Relaxed structures from a DFT study of these cases:
- solid C3H6Cl6Si3 (SMILES Cl[Si]1(Cl)C[Si](Cl)(Cl)C[Si](Cl)(Cl)C1); molecular crystal, 2 formula units per primitive cell
- gaseous C3H6Cl6Si3 (SMILES Cl[Si]1(Cl)C[Si](Cl)(Cl)C[Si](Cl)(Cl)C1); 2 formula units per primitive cell

They can include metastable forms, forms that only their symmetry keeps from distorting, and reference structures, such as a clean host or a free molecule. Many lattices were held, and may come from another functional.

The crystal (C3H6Cl6Si3), relaxed in rev-vdW-DF2 with the lattice free:
{"group": "P-1", "cell": {"a": 6.228, "b": 8.15, "c": 12.674, "alpha": 74.03, "beta": 81.25, "gamma": 80.54}, "sites": [["C", "2i", 0.2004, 0.5141, 0.3038], ["C", "2i", 0.2897, 0.3247, 0.1169], ["C", "2i", 0.3892, 0.13, 0.3524], ["Cl", "2i", 0.018, 0.0127, 0.2465], ["Cl", "2i", 0.0964, 0.7613, 0.5363], ["Cl", "2i", 0.1566, 0.7345, 0.0513], ["Cl", "2i", 0.2074, 0.5222, 0.8127], ["Cl", "2i", 0.3399, 0.3181, 0.5484], ["Cl", "2i", 0.4564, 0.0618, 0.8419], ["H", "2i", 0.0857, 0.612, 0.3361], ["H", "2i", 0.2275, 0.3142, 0.0423], ["H", "2i", 0.3647, 0.5573, 0.2876], ["H", "2i", 0.3893, 0.0048, 0.4143], ["H", "2i", 0.4401, 0.8385, 0.6644], ["H", "2i", 0.4584, 0.3589, 0.0918], ["Si", "2i", 0.1237, 0.5048, 0.1689], ["Si", "2i", 0.2164, 0.3023, 0.4092], ["Si", "2i", 0.3121, 0.1108, 0.2199]]}

A free molecule (3 C, 6 Cl, 6 H and 3 Si atoms), relaxed in rev-vdW-DF2:
18
pbc="F F F"
H 2.322 0.159 0.177
H 2.175 -1.176 1.337
H 0.256 0.201 -2.311
H -0.932 -1.114 -2.407
H -0.074 2.331 0.1
H -1.429 2.09 1.221
Cl -0.243 -3.102 0.149
Cl 2.248 -2.293 -1.905
Cl 1.603 1.868 2.807
Cl -0.632 -0.591 2.993
Cl -2.432 1.95 -2.055
Cl -3.067 -0.542 0.059
C 1.596 -0.514 0.672
C -0.375 -0.474 -1.703
C -0.69 1.559 0.599
Si 0.78 -1.521 -0.673
Si 0.457 0.564 1.688
Si -1.565 0.605 -0.748
